Relaxed structures from a DFT study of Fe on Se's site in free-standing monolayer 2H-MoSe2

They can include metastable forms and reference structures, such as a clean host or a free molecule. Learned potentials proposed many of the starting structures, and made any amorphous part.

A slab (FeMo36Se71, charge +2), relaxed in r2SCAN+rVV10:
108
Lattice="19.822 0 0 -9.911 17.1663 0 0 0 19" pbc="T T F"
Se 0.001 1.907 7.773
Se 3.33 1.895 7.826
Se 16.495 1.895 7.828
Se -1.654 4.795 7.828
Se 1.655 4.797 7.826
Se -8.236 16.196 7.827
Se 8.237 16.197 7.827
Se 6.617 1.914 7.896
Se 9.912 1.909 7.902
Se 13.207 1.914 7.897
Se 4.964 4.773 7.884
Se 8.265 4.771 7.901
Se 11.559 4.77 7.901
Se 14.86 4.772 7.884
Se -3.313 7.633 7.897
Se 3.314 7.634 7.896
Se 6.613 7.633 7.901
Se 9.912 7.629 7.9
Se 13.211 7.632 7.901
Se 0.001 7.651 7.888
Se -4.956 10.489 7.903
Se -1.654 10.492 7.906
Se 1.655 10.492 7.906
Se 4.958 10.49 7.902
Se 8.259 10.485 7.901
Se 11.564 10.485 7.901
Se -6.608 13.341 7.897
Se -3.302 13.348 7.906
Se 3.304 13.348 7.906
Se 6.609 13.341 7.897
Se 9.912 13.343 7.884
Se 0.001 13.351 7.908
Se -4.936 16.201 7.888
Se -1.648 16.213 7.906
Se 1.649 16.213 7.906
Se 4.937 16.201 7.888
Mo 3.298 0.003 9.516
Mo 16.524 0.003 9.516
Mo 1.671 2.872 9.463
Mo 4.939 2.865 9.537
Mo 14.884 2.865 9.537
Mo 18.155 2.869 9.468
Mo 0 5.715 9.516
Mo 3.299 5.705 9.537
Mo 16.524 5.704 9.538
Mo 8.272 14.318 9.537
Mo 11.551 14.318 9.537
Mo 9.912 17.147 9.466
Mo 6.602 0.007 9.557
Mo 9.912 0.006 9.565
Mo 13.221 0.006 9.557
Mo 8.261 2.864 9.561
Mo 11.563 2.864 9.561
Mo 6.607 5.721 9.555
Mo 9.912 5.727 9.563
Mo 13.217 5.721 9.556
Mo -1.654 8.574 9.557
Mo 1.656 8.574 9.557
Mo 4.959 8.582 9.561
Mo 8.264 8.581 9.563
Mo 11.559 8.58 9.563
Mo 14.864 8.582 9.561
Mo -3.308 11.441 9.566
Mo 0.001 11.442 9.566
Mo 3.31 11.441 9.566
Mo 6.61 11.442 9.561
Mo 9.912 11.446 9.556
Mo 13.213 11.442 9.561
Mo -4.964 14.307 9.557
Mo -1.653 14.306 9.566
Mo 1.654 14.306 9.566
Mo 4.965 14.307 9.557
Fe 0.003 1.907 10.775
Se 3.251 1.9 11.182
Se 6.59 1.917 11.21
Se 9.912 1.912 11.224
Se 13.233 1.917 11.21
Se 16.572 1.9 11.183
Se -1.618 4.725 11.184
Se 1.62 4.725 11.182
Se 4.95 4.765 11.205
Se 8.258 4.771 11.22
Se 11.565 4.771 11.22
Se 14.873 4.765 11.206
Se -3.303 7.609 11.21
Se 0.001 7.61 11.203
Se 3.304 7.609 11.21
Se 6.609 7.626 11.22
Se 9.912 7.629 11.227
Se 13.214 7.626 11.22
Se -4.959 10.488 11.225
Se -1.654 10.482 11.221
Se 1.655 10.482 11.221
Se 4.961 10.488 11.224
Se 8.263 10.491 11.22
Se 11.56 10.49 11.22
Se -6.624 13.362 11.21
Se -3.311 13.353 11.221
Se 0.001 13.351 11.225
Se 3.312 13.353 11.221
Se 6.625 13.362 11.21
Se 9.911 13.358 11.206
Se -4.971 16.222 11.203
Se -1.657 16.219 11.221
Se 1.658 16.218 11.221
Se 4.972 16.222 11.203
Se -8.279 16.262 11.183
Se 8.28 16.262 11.182

A slab (FeMo36Se71, charge +2), relaxed in r2SCAN+rVV10:
108
Lattice="19.822 0 0 -9.911 17.1663 0 0 0 19" pbc="T T F"
Se 0.026 1.892 7.735
Se 1.665 4.882 7.749
Se 8.171 16.145 7.749
Se 3.352 1.879 7.865
Se 6.618 1.916 7.929
Se 9.922 1.913 7.937
Se 13.229 1.915 7.915
Se 16.56 1.924 7.875
Se -1.645 4.723 7.876
Se 4.983 4.765 7.877
Se 8.282 4.763 7.919
Se 11.584 4.765 7.931
Se 14.887 4.757 7.923
Se -3.304 7.613 7.915
Se 6.626 7.63 7.892
Se 9.935 7.616 7.92
Se 13.228 7.611 7.932
Se -0.017 7.664 7.871
Se 3.316 7.675 7.861
Se -4.955 10.477 7.938
Se -1.673 10.503 7.914
Se 1.635 10.515 7.885
Se 4.953 10.494 7.879
Se 8.269 10.474 7.892
Se 11.579 10.473 7.919
Se -6.61 13.336 7.93
Se 6.575 13.319 7.861
Se 9.929 13.328 7.878
Se -3.322 13.361 7.939
Se -0.022 13.365 7.918
Se 3.275 13.354 7.885
Se -8.212 16.185 7.867
Se -4.961 16.216 7.948
Se -1.67 16.223 7.939
Se 1.63 16.225 7.913
Se 4.919 16.21 7.871
Mo 1.656 2.956 9.385
Mo 9.831 17.118 9.387
Mo -1.526 2.785 9.498
Mo 0.02 5.722 9.491
Mo 3.307 5.748 9.49
Mo 1.651 8.598 9.53
Mo 4.961 8.592 9.539
Mo 3.299 11.447 9.544
Mo 6.605 11.436 9.54
Mo 4.942 14.299 9.53
Mo 8.239 14.289 9.492
Mo 6.621 17.15 9.491
Mo 3.294 0.006 9.606
Mo 6.59 0.015 9.602
Mo 9.903 0.004 9.592
Mo 13.214 0 9.559
Mo 14.914 2.844 9.566
Mo 4.941 2.879 9.558
Mo 8.262 2.868 9.59
Mo 11.588 2.863 9.59
Mo -3.264 5.689 9.566
Mo 6.613 5.725 9.555
Mo 9.925 5.715 9.586
Mo 13.239 5.706 9.594
Mo -1.653 8.583 9.56
Mo 8.269 8.577 9.561
Mo 11.576 8.574 9.587
Mo 14.877 8.56 9.591
Mo -3.31 11.449 9.593
Mo -0.011 11.447 9.566
Mo 9.911 11.438 9.556
Mo 13.21 11.436 9.591
Mo -4.977 14.312 9.603
Mo -1.665 14.312 9.593
Mo 1.645 14.313 9.565
Mo 11.542 14.306 9.559
Fe 0.819 1.44 10.767
Se 1.641 4.771 11.128
Se 8.252 16.221 11.13
Se 3.226 1.937 11.243
Se 6.586 1.937 11.243
Se 9.925 1.913 11.248
Se 13.259 1.894 11.233
Se 16.652 1.874 11.177
Se -1.555 4.667 11.176
Se 14.916 4.74 11.236
Se 4.934 4.799 11.193
Se 8.255 4.78 11.239
Se -3.271 7.597 11.234
Se 0.013 7.611 11.183
Se 3.3 7.632 11.181
Se 6.604 7.637 11.211
Se 9.914 7.628 11.238
Se -4.953 10.475 11.249
Se -1.648 10.482 11.234
Se 1.654 10.49 11.208
Se 4.954 10.492 11.202
Se 8.251 10.489 11.211
Se 11.55 10.487 11.24
Se -6.643 13.353 11.244
Se 0.003 13.351 11.233
Se 3.306 13.35 11.208
Se 6.604 13.354 11.182
Se 9.874 13.354 11.194
Se 1.66 16.214 11.233
Se 4.978 16.211 11.182
Se -8.326 16.265 11.244
Se 11.581 4.765 11.254
Se 13.226 7.614 11.254
Se -3.315 13.354 11.256
Se -4.963 16.217 11.265
Se -1.66 16.221 11.255

A slab (FeMo36Se71, charge +2, net moment 2 μB), relaxed in r2SCAN+rVV10:
108
Lattice="19.822 0 0 -9.911 17.1663 0 0 0 19" pbc="T T F"
Se 0 1.907 7.757
Se 3.317 1.914 7.832
Se 16.509 1.911 7.827
Se -1.66 4.779 7.83
Se 1.664 4.776 7.831
Se -8.253 16.198 7.829
Se 8.256 16.2 7.825
Se 6.61 1.914 7.907
Se 9.91 1.912 7.917
Se 13.215 1.918 7.903
Se 4.957 4.769 7.902
Se 8.261 4.773 7.919
Se 11.564 4.769 7.918
Se 14.863 4.768 7.903
Se -3.308 7.625 7.903
Se -0.002 7.637 7.888
Se 3.312 7.628 7.905
Se 6.613 7.627 7.919
Se 9.909 7.628 7.923
Se 13.213 7.631 7.919
Se -4.962 10.486 7.916
Se -1.655 10.493 7.908
Se 1.658 10.489 7.906
Se 4.959 10.486 7.916
Se 8.262 10.49 7.918
Se 11.564 10.487 7.919
Se -6.613 13.349 7.903
Se -3.303 13.348 7.909
Se 6.616 13.345 7.902
Se 9.91 13.347 7.903
Se -0.002 13.35 7.909
Se 3.306 13.35 7.906
Se -4.95 16.208 7.889
Se -1.649 16.219 7.907
Se 1.652 16.214 7.906
Se 4.948 16.208 7.892
Mo 0 0.036 9.439
Mo -1.616 2.841 9.442
Mo 1.615 2.839 9.445
Mo 3.276 0.02 9.509
Mo 16.551 0.018 9.507
Mo 4.932 2.857 9.55
Mo 14.897 2.853 9.548
Mo -3.288 5.702 9.548
Mo 0.003 5.688 9.508
Mo 3.289 5.703 9.549
Mo -8.268 14.328 9.548
Mo 8.268 14.334 9.547
Mo 6.597 0.003 9.559
Mo 9.915 0 9.571
Mo 13.221 0.011 9.558
Mo 8.254 2.866 9.576
Mo 11.569 2.861 9.575
Mo 6.599 5.717 9.575
Mo 9.915 5.72 9.582
Mo 13.22 5.721 9.575
Mo -4.949 8.575 9.575
Mo -1.653 8.575 9.558
Mo 1.65 8.572 9.558
Mo 4.958 8.575 9.575
Mo 8.259 8.587 9.582
Mo 11.561 8.581 9.582
Mo -3.31 11.44 9.57
Mo 0.005 11.439 9.566
Mo 3.306 11.446 9.57
Mo 6.611 11.448 9.574
Mo 9.913 11.448 9.574
Mo -6.61 11.453 9.575
Mo -4.964 14.309 9.559
Mo -1.654 14.312 9.567
Mo 1.653 14.305 9.566
Mo 4.968 14.304 9.557
Fe 0.001 1.895 11.219
Se 3.214 1.902 11.174
Se 6.582 1.907 11.22
Se 9.91 1.906 11.232
Se 13.244 1.911 11.22
Se 16.614 1.899 11.174
Se -1.6 4.695 11.171
Se 1.602 4.693 11.173
Se 4.935 4.756 11.219
Se 8.254 4.768 11.239
Se 11.572 4.764 11.239
Se 14.886 4.755 11.215
Se -3.288 7.604 11.221
Se -0.002 7.591 11.195
Se 3.292 7.607 11.219
Se 6.605 7.624 11.238
Se 9.909 7.628 11.243
Se 13.221 7.628 11.238
Se -4.957 10.489 11.233
Se -1.65 10.482 11.223
Se 1.654 10.478 11.224
Se 4.954 10.49 11.231
Se 8.26 10.499 11.238
Se 11.565 10.496 11.237
Se -6.622 13.377 11.221
Se -3.31 13.356 11.223
Se -0.001 13.35 11.224
Se 3.313 13.36 11.224
Se 6.625 13.373 11.219
Se 9.909 13.373 11.215
Se -4.99 16.23 11.196
Se -1.66 16.22 11.225
Se 1.664 16.215 11.224
Se 4.989 16.231 11.191
Se -8.298 16.295 11.171
Se 8.3 16.296 11.172

A slab (FeMo36Se71, net moment 4 μB), relaxed in r2SCAN+rVV10:
108
Lattice="19.822 0 0 -9.911 17.1663 0 0 0 19" pbc="T T F"
Se 0 1.925 7.766
Se 3.362 1.889 7.793
Se 16.46 1.889 7.792
Se -1.66 4.794 7.82
Se 1.66 4.79 7.823
Se -8.263 16.217 7.846
Se 8.265 16.219 7.847
Se 6.628 1.905 7.882
Se 9.911 1.906 7.898
Se 13.194 1.906 7.882
Se 4.964 4.775 7.886
Se 8.264 4.775 7.904
Se 11.558 4.775 7.903
Se 14.857 4.775 7.884
Se -3.312 7.63 7.9
Se 0.001 7.633 7.891
Se 3.312 7.628 7.901
Se 6.612 7.638 7.914
Se 9.911 7.64 7.918
Se 13.21 7.638 7.913
Se -4.962 10.492 7.918
Se -1.654 10.485 7.908
Se 1.656 10.485 7.908
Se 4.963 10.491 7.918
Se 8.263 10.5 7.922
Se 11.559 10.5 7.921
Se -3.302 13.34 7.904
Se 0.001 13.34 7.905
Se 3.304 13.34 7.904
Se -6.616 13.355 7.907
Se 6.618 13.355 7.908
Se 9.912 13.364 7.911
Se -4.936 16.196 7.877
Se -1.644 16.202 7.893
Se 1.645 16.202 7.893
Se 4.939 16.196 7.877
Mo 1.695 2.821 9.405
Mo 18.127 2.827 9.402
Mo 3.304 0.016 9.497
Mo 6.613 -0.001 9.54
Mo 13.211 -0.001 9.54
Mo 16.52 0.017 9.498
Mo 0.003 0.082 9.469
Mo 4.954 2.849 9.52
Mo 14.868 2.85 9.518
Mo -3.294 5.702 9.531
Mo -0.001 5.69 9.506
Mo 3.293 5.7 9.533
Mo 8.26 2.86 9.555
Mo 11.562 2.861 9.554
Mo 6.608 5.721 9.559
Mo 9.911 5.725 9.567
Mo 13.214 5.721 9.558
Mo -4.955 8.578 9.57
Mo -1.653 8.57 9.556
Mo 1.653 8.57 9.557
Mo 4.955 8.578 9.571
Mo 8.26 8.59 9.577
Mo 11.563 8.59 9.576
Mo -3.303 11.44 9.568
Mo 0.001 11.434 9.565
Mo 3.304 11.44 9.569
Mo -6.611 11.456 9.575
Mo 6.612 11.455 9.575
Mo 9.912 11.461 9.577
Mo -8.266 14.342 9.553
Mo -4.955 14.306 9.553
Mo -1.651 14.3 9.558
Mo 1.653 14.301 9.559
Mo 4.957 14.306 9.554
Mo 8.267 14.342 9.553
Mo 0.001 17.162 9.554
Se 3.258 1.895 11.158
Se 6.593 1.905 11.197
Se 9.912 1.904 11.211
Se 13.23 1.906 11.197
Se 16.566 1.899 11.157
Fe -0.004 2.064 11.158
Se -1.614 4.666 11.153
Se 1.612 4.664 11.153
Se 4.943 4.748 11.192
Se 14.879 4.749 11.19
Se 8.256 4.763 11.218
Se 11.567 4.764 11.218
Se -3.293 7.597 11.21
Se 0 7.584 11.191
Se 3.293 7.596 11.211
Se 6.604 7.623 11.226
Se 9.911 7.63 11.231
Se 13.218 7.623 11.226
Se -4.955 10.49 11.227
Se -1.65 10.474 11.221
Se 1.651 10.474 11.221
Se 4.956 10.49 11.227
Se 8.26 10.503 11.234
Se 11.563 10.503 11.234
Se 0.001 13.347 11.217
Se -6.617 13.383 11.217
Se -3.306 13.355 11.218
Se 3.308 13.355 11.218
Se 6.619 13.383 11.217
Se 9.912 13.391 11.218
Se -4.97 16.229 11.183
Se -1.655 16.213 11.209
Se 1.657 16.214 11.209
Se 4.972 16.23 11.183
Se -8.284 16.317 11.17
Se 8.287 16.318 11.169

A slab (FeMo36Se71, net moment 2 μB), relaxed in r2SCAN+rVV10:
108
Lattice="19.822 0 0 -9.911 17.1663 0 0 0 19" pbc="T T F"
Se 0 1.907 7.756
Se 3.326 1.905 7.824
Se 16.495 1.906 7.823
Se -1.662 4.79 7.824
Se 1.658 4.784 7.833
Se -8.245 16.194 7.825
Se 8.249 16.199 7.833
Se 6.611 1.913 7.907
Se 9.911 1.911 7.922
Se 13.209 1.912 7.906
Se 4.958 4.77 7.904
Se 8.259 4.771 7.925
Se 11.559 4.771 7.924
Se 14.86 4.772 7.901
Se -3.311 7.633 7.905
Se 0 7.642 7.891
Se 3.31 7.63 7.908
Se 6.609 7.63 7.926
Se 9.91 7.63 7.931
Se 13.211 7.631 7.923
Se -4.959 10.489 7.921
Se -1.653 10.493 7.912
Se 1.656 10.493 7.913
Se 4.959 10.489 7.924
Se 8.26 10.489 7.926
Se 11.561 10.489 7.925
Se -6.609 13.345 7.906
Se -3.3 13.346 7.91
Se 3.304 13.347 7.913
Se 6.61 13.346 7.909
Se 9.911 13.348 7.903
Se 0.002 13.35 7.915
Se -4.936 16.202 7.882
Se -1.645 16.212 7.91
Se 1.649 16.213 7.912
Se 4.944 16.206 7.89
Mo 0.012 0.041 9.433
Mo -1.633 2.849 9.424
Mo 1.624 2.831 9.431
Mo 3.295 0.005 9.503
Mo 16.535 0.014 9.508
Mo 4.931 2.854 9.544
Mo 14.888 2.857 9.542
Mo -3.29 5.707 9.542
Mo -0.004 5.699 9.508
Mo 3.288 5.704 9.545
Mo -8.264 14.329 9.543
Mo 8.267 14.328 9.545
Mo 6.604 0.001 9.557
Mo 9.912 0 9.573
Mo 13.22 0.003 9.559
Mo 8.253 2.861 9.577
Mo 11.568 2.861 9.577
Mo 6.601 5.718 9.577
Mo 9.91 5.721 9.586
Mo 13.218 5.72 9.575
Mo -4.953 8.579 9.576
Mo -1.652 8.577 9.559
Mo 1.652 8.576 9.561
Mo 4.952 8.578 9.579
Mo 8.258 8.584 9.587
Mo 11.563 8.585 9.586
Mo -6.61 11.45 9.577
Mo -3.303 11.443 9.573
Mo 0.001 11.441 9.571
Mo 3.305 11.444 9.575
Mo 6.61 11.45 9.579
Mo 9.911 11.452 9.577
Mo -4.958 14.307 9.556
Mo -1.652 14.306 9.569
Mo 1.655 14.306 9.571
Mo 4.962 14.309 9.561
Fe 0.015 1.894 11.199
Se 3.205 1.892 11.162
Se 6.577 1.905 11.216
Se 9.911 1.906 11.232
Se 13.244 1.909 11.216
Se 16.613 1.906 11.163
Se -1.605 4.688 11.162
Se 1.597 4.682 11.159
Se 4.929 4.752 11.213
Se 8.251 4.764 11.238
Se 11.57 4.765 11.237
Se 14.889 4.756 11.209
Se -3.29 7.604 11.216
Se -0.001 7.593 11.195
Se 3.288 7.602 11.219
Se 6.6 7.624 11.239
Se 9.911 7.63 11.244
Se 13.221 7.625 11.237
Se -4.954 10.491 11.232
Se -1.65 10.48 11.225
Se 1.651 10.48 11.226
Se 4.955 10.491 11.234
Se 8.26 10.5 11.239
Se 11.563 10.5 11.238
Se -6.62 13.378 11.216
Se -3.31 13.357 11.223
Se 0.001 13.351 11.226
Se 3.312 13.358 11.226
Se 6.624 13.379 11.219
Se 9.913 13.383 11.213
Se -4.98 16.227 11.193
Se -1.66 16.216 11.223
Se 1.662 16.217 11.225
Se 4.986 16.232 11.195
Se -8.294 16.304 11.161
Se 8.306 16.305 11.158

A slab (FeMo36Se71, net moment 6 μB), relaxed in r2SCAN+rVV10:
108
Lattice="19.822 0 0 -9.911 17.1663 0 0 0 19" pbc="T T F"
Se 0.003 1.913 7.779
Se 3.357 1.88 7.788
Se 16.47 1.884 7.794
Se -1.654 4.804 7.816
Se 1.653 4.817 7.803
Se -8.233 16.193 7.817
Se 8.226 16.19 7.809
Se 6.617 1.91 7.887
Se 9.912 1.909 7.899
Se 13.205 1.909 7.887
Se 4.965 4.775 7.872
Se 8.264 4.77 7.9
Se 11.559 4.771 7.9
Se 14.861 4.773 7.878
Se -3.312 7.637 7.884
Se 3.312 7.637 7.884
Se 6.61 7.633 7.901
Se 9.912 7.633 7.906
Se 13.213 7.632 7.903
Se -0.001 7.66 7.862
Se -4.958 10.491 7.9
Se -1.654 10.497 7.892
Se 1.653 10.498 7.891
Se 4.958 10.492 7.899
Se 8.26 10.49 7.902
Se 11.562 10.49 7.903
Se -6.604 13.342 7.884
Se -3.3 13.346 7.893
Se 3.298 13.346 7.892
Se 6.603 13.342 7.884
Se 0 13.352 7.894
Se 9.911 13.351 7.886
Se -4.934 16.198 7.87
Se -1.644 16.209 7.89
Se 1.643 16.21 7.89
Se 4.936 16.201 7.874
Mo 18.132 2.848 9.405
Mo 1.699 2.865 9.389
Mo 9.899 17.154 9.415
Mo 3.307 0.01 9.494
Mo 16.524 0.011 9.495
Mo 4.932 2.86 9.517
Mo 14.888 2.855 9.521
Mo -3.294 5.715 9.52
Mo 0.003 5.738 9.494
Mo 3.295 5.708 9.516
Mo 6.604 5.718 9.55
Mo -1.651 8.58 9.539
Mo 1.649 8.582 9.538
Mo -8.252 14.322 9.524
Mo -4.957 14.303 9.541
Mo 4.954 14.301 9.541
Mo 8.252 14.325 9.523
Mo -3.3 17.162 9.539
Mo 3.298 17.163 9.54
Mo 9.91 -0.001 9.553
Mo 8.258 2.862 9.555
Mo 11.565 2.862 9.555
Mo 9.911 5.725 9.562
Mo 13.218 5.718 9.552
Mo -4.952 8.584 9.556
Mo 4.953 8.584 9.555
Mo 8.259 8.585 9.562
Mo 11.564 8.585 9.563
Mo -6.608 11.449 9.557
Mo -3.303 11.443 9.554
Mo 0 11.446 9.551
Mo 3.303 11.443 9.554
Mo 6.609 11.448 9.556
Mo 9.91 11.451 9.554
Mo -1.651 14.305 9.552
Mo 1.652 14.305 9.552
Fe 0.045 1.997 11.137
Se -1.604 4.697 11.142
Se 1.602 4.699 11.143
Se -8.296 16.287 11.147
Se 3.229 1.897 11.156
Se 6.579 1.908 11.191
Se 9.911 1.907 11.212
Se 13.24 1.907 11.194
Se 16.589 1.897 11.162
Se 4.933 4.757 11.186
Se 8.253 4.766 11.214
Se 11.569 4.766 11.215
Se 14.89 4.756 11.187
Se -3.291 7.608 11.197
Se 0 7.615 11.184
Se 3.291 7.605 11.192
Se 6.601 7.625 11.213
Se 9.912 7.632 11.221
Se 13.222 7.625 11.214
Se -4.955 10.492 11.214
Se -1.651 10.483 11.206
Se 1.65 10.483 11.206
Se 4.955 10.492 11.213
Se 8.261 10.499 11.216
Se 11.561 10.5 11.215
Se -6.617 13.373 11.202
Se -3.309 13.355 11.207
Se 0 13.352 11.21
Se 3.308 13.354 11.207
Se 6.616 13.372 11.2
Se 9.911 13.383 11.185
Se -4.972 16.222 11.179
Se -1.657 16.214 11.208
Se 1.656 16.214 11.208
Se 4.974 16.223 11.176
Se 8.291 16.282 11.155

A slab (FeMo36Se71, charge +1, net moment 3 μB), relaxed in r2SCAN+rVV10:
108
Lattice="19.822 0 0 -9.911 17.1663 0 0 0 19" pbc="T T F"
Se 0.001 1.907 7.754
Se 3.322 1.91 7.829
Se 16.506 1.913 7.835
Se -1.663 4.776 7.835
Se 1.663 4.782 7.829
Se -8.256 16.197 7.833
Se 8.255 16.197 7.832
Se 6.611 1.915 7.909
Se 9.912 1.913 7.923
Se 13.213 1.915 7.91
Se 4.961 4.771 7.906
Se 8.262 4.771 7.924
Se 11.562 4.771 7.925
Se 14.863 4.771 7.909
Se -3.312 7.626 7.911
Se -0.001 7.639 7.894
Se 3.312 7.628 7.908
Se 6.612 7.63 7.924
Se 9.912 7.629 7.93
Se 13.211 7.629 7.925
Se -4.961 10.487 7.924
Se -1.656 10.491 7.913
Se 1.655 10.491 7.912
Se 4.96 10.487 7.922
Se 8.261 10.487 7.924
Se 11.562 10.487 7.925
Se -6.614 13.345 7.911
Se -3.306 13.348 7.914
Se 3.304 13.348 7.912
Se 6.612 13.345 7.908
Se 9.912 13.346 7.907
Se -0.001 13.351 7.916
Se -4.947 16.207 7.895
Se -1.649 16.215 7.913
Se 1.649 16.215 7.913
Se 4.946 16.207 7.894
Mo -0.001 0.043 9.44
Mo -1.611 2.837 9.445
Mo 1.62 2.842 9.435
Mo 3.273 0.018 9.509
Mo 16.548 0.016 9.509
Mo 4.93 2.857 9.55
Mo 0 5.687 9.509
Mo 3.288 5.702 9.549
Mo 8.268 14.328 9.55
Mo 6.6 0.006 9.562
Mo 9.911 0.002 9.575
Mo 13.222 0.006 9.562
Mo 8.253 2.863 9.579
Mo 11.57 2.863 9.58
Mo 14.893 2.857 9.552
Mo -3.287 5.701 9.552
Mo 6.604 5.72 9.578
Mo 9.911 5.722 9.587
Mo 13.219 5.719 9.58
Mo -1.654 8.573 9.563
Mo 1.654 8.573 9.561
Mo 4.954 8.576 9.578
Mo 8.259 8.583 9.586
Mo 11.563 8.583 9.587
Mo 14.868 8.576 9.58
Mo -3.306 11.443 9.576
Mo 0 11.439 9.571
Mo 3.306 11.443 9.574
Mo 6.612 11.448 9.578
Mo 9.911 11.449 9.579
Mo 13.21 11.448 9.58
Mo -8.269 14.33 9.552
Mo -4.966 14.309 9.563
Mo -1.656 14.307 9.572
Mo 1.655 14.307 9.571
Mo 4.964 14.308 9.561
Fe 0.027 1.906 11.211
Se 3.211 1.902 11.171
Se 6.58 1.909 11.221
Se 9.911 1.908 11.235
Se 13.243 1.908 11.222
Se 16.611 1.899 11.172
Se -1.599 4.691 11.173
Se 1.601 4.691 11.169
Se 4.936 4.758 11.216
Se 8.253 4.766 11.241
Se 11.569 4.766 11.241
Se 14.886 4.757 11.219
Se -3.291 7.604 11.223
Se 0 7.591 11.196
Se 3.291 7.604 11.22
Se 6.602 7.625 11.24
Se 9.911 7.629 11.246
Se 13.22 7.625 11.242
Se -4.956 10.49 11.236
Se -1.651 10.48 11.227
Se 1.651 10.479 11.226
Se 4.956 10.49 11.234
Se 8.26 10.497 11.241
Se 11.562 10.497 11.242
Se -6.623 13.375 11.223
Se -3.313 13.358 11.227
Se 0 13.351 11.226
Se 3.312 13.357 11.226
Se 6.622 13.374 11.22
Se 9.91 13.373 11.218
Se -4.99 16.233 11.196
Se -1.661 16.217 11.227
Se 1.661 16.217 11.226
Se 4.989 16.231 11.195
Se -8.301 16.299 11.173
Se 8.299 16.294 11.17

A slab (FeMo36Se71, charge +1, net moment 5 μB), relaxed in r2SCAN+rVV10:
108
Lattice="19.822 0 0 -9.911 17.1663 0 0 0 19" pbc="T T F"
Se -0.018 1.896 7.761
Se 16.494 1.901 7.821
Se -1.664 4.834 7.784
Se -8.207 16.169 7.783
Se 8.241 16.194 7.819
Se 3.293 1.916 7.853
Se 6.602 1.915 7.908
Se 9.905 1.913 7.918
Se 13.21 1.918 7.901
Se 1.654 4.755 7.852
Se 4.946 4.762 7.913
Se 8.25 4.769 7.923
Se 11.554 4.768 7.915
Se 14.853 4.773 7.883
Se -3.311 7.647 7.884
Se 3.308 7.62 7.907
Se 6.604 7.62 7.923
Se 9.901 7.623 7.919
Se 13.206 7.633 7.904
Se 0.006 7.651 7.879
Se -4.955 10.49 7.899
Se -1.646 10.504 7.893
Se 1.663 10.496 7.904
Se 4.958 10.482 7.918
Se 8.255 10.482 7.914
Se 11.562 10.481 7.903
Se -6.595 13.336 7.884
Se -3.289 13.349 7.893
Se 6.615 13.342 7.9
Se 9.909 13.336 7.882
Se 0.008 13.356 7.905
Se 3.31 13.352 7.908
Se -4.934 16.207 7.88
Se -1.641 16.22 7.905
Se 1.656 16.218 7.908
Se 4.947 16.207 7.885
Mo -1.638 2.929 9.395
Mo -9.846 17.141 9.393
Mo 3.283 -0.002 9.499
Mo 16.535 0.009 9.505
Mo 1.568 2.814 9.478
Mo 14.892 2.865 9.532
Mo -3.292 5.719 9.519
Mo -0.011 5.705 9.499
Mo -1.652 8.591 9.542
Mo -8.256 14.316 9.518
Mo -4.949 14.301 9.541
Mo 8.276 14.325 9.531
Mo 6.606 0.002 9.555
Mo 9.917 0.003 9.57
Mo 13.229 0.01 9.557
Mo 4.923 2.848 9.556
Mo 8.247 2.862 9.578
Mo 11.565 2.861 9.572
Mo 3.277 5.7 9.556
Mo 6.593 5.713 9.581
Mo 9.907 5.719 9.58
Mo 13.217 5.726 9.56
Mo -4.955 8.583 9.556
Mo 1.653 8.58 9.555
Mo 4.951 8.572 9.577
Mo 8.255 8.58 9.579
Mo 11.558 8.58 9.569
Mo -6.607 11.444 9.556
Mo -3.301 11.445 9.555
Mo 0.006 11.445 9.56
Mo 3.309 11.447 9.57
Mo 6.609 11.445 9.572
Mo 9.916 11.443 9.56
Mo -1.648 14.31 9.56
Mo 1.659 14.309 9.566
Mo 4.971 14.312 9.556
Fe -0.19 1.794 11.176
Se 3.199 1.882 11.174
Se 6.578 1.901 11.222
Se 9.91 1.907 11.231
Se 13.25 1.917 11.212
Se 16.634 1.922 11.151
Se -1.618 4.733 11.162
Se 1.578 4.692 11.174
Se 4.922 4.749 11.222
Se 8.249 4.765 11.239
Se 11.572 4.768 11.229
Se 14.889 4.767 11.194
Se -3.293 7.615 11.197
Se -0.006 7.605 11.183
Se 3.283 7.607 11.222
Se 6.6 7.622 11.239
Se 9.91 7.628 11.236
Se 13.221 7.631 11.222
Se -4.953 10.491 11.214
Se -1.65 10.488 11.212
Se 1.653 10.485 11.22
Se 4.955 10.489 11.231
Se 8.264 10.498 11.229
Se 11.567 10.495 11.221
Se -6.614 13.368 11.196
Se -3.305 13.354 11.212
Se 0.003 13.353 11.219
Se 3.318 13.362 11.222
Se 6.634 13.376 11.212
Se 9.921 13.371 11.194
Se -4.98 16.22 11.184
Se -1.656 16.216 11.22
Se 1.669 16.219 11.222
Se 4.99 16.232 11.196
Se -8.273 16.259 11.161
Se 8.33 16.304 11.15
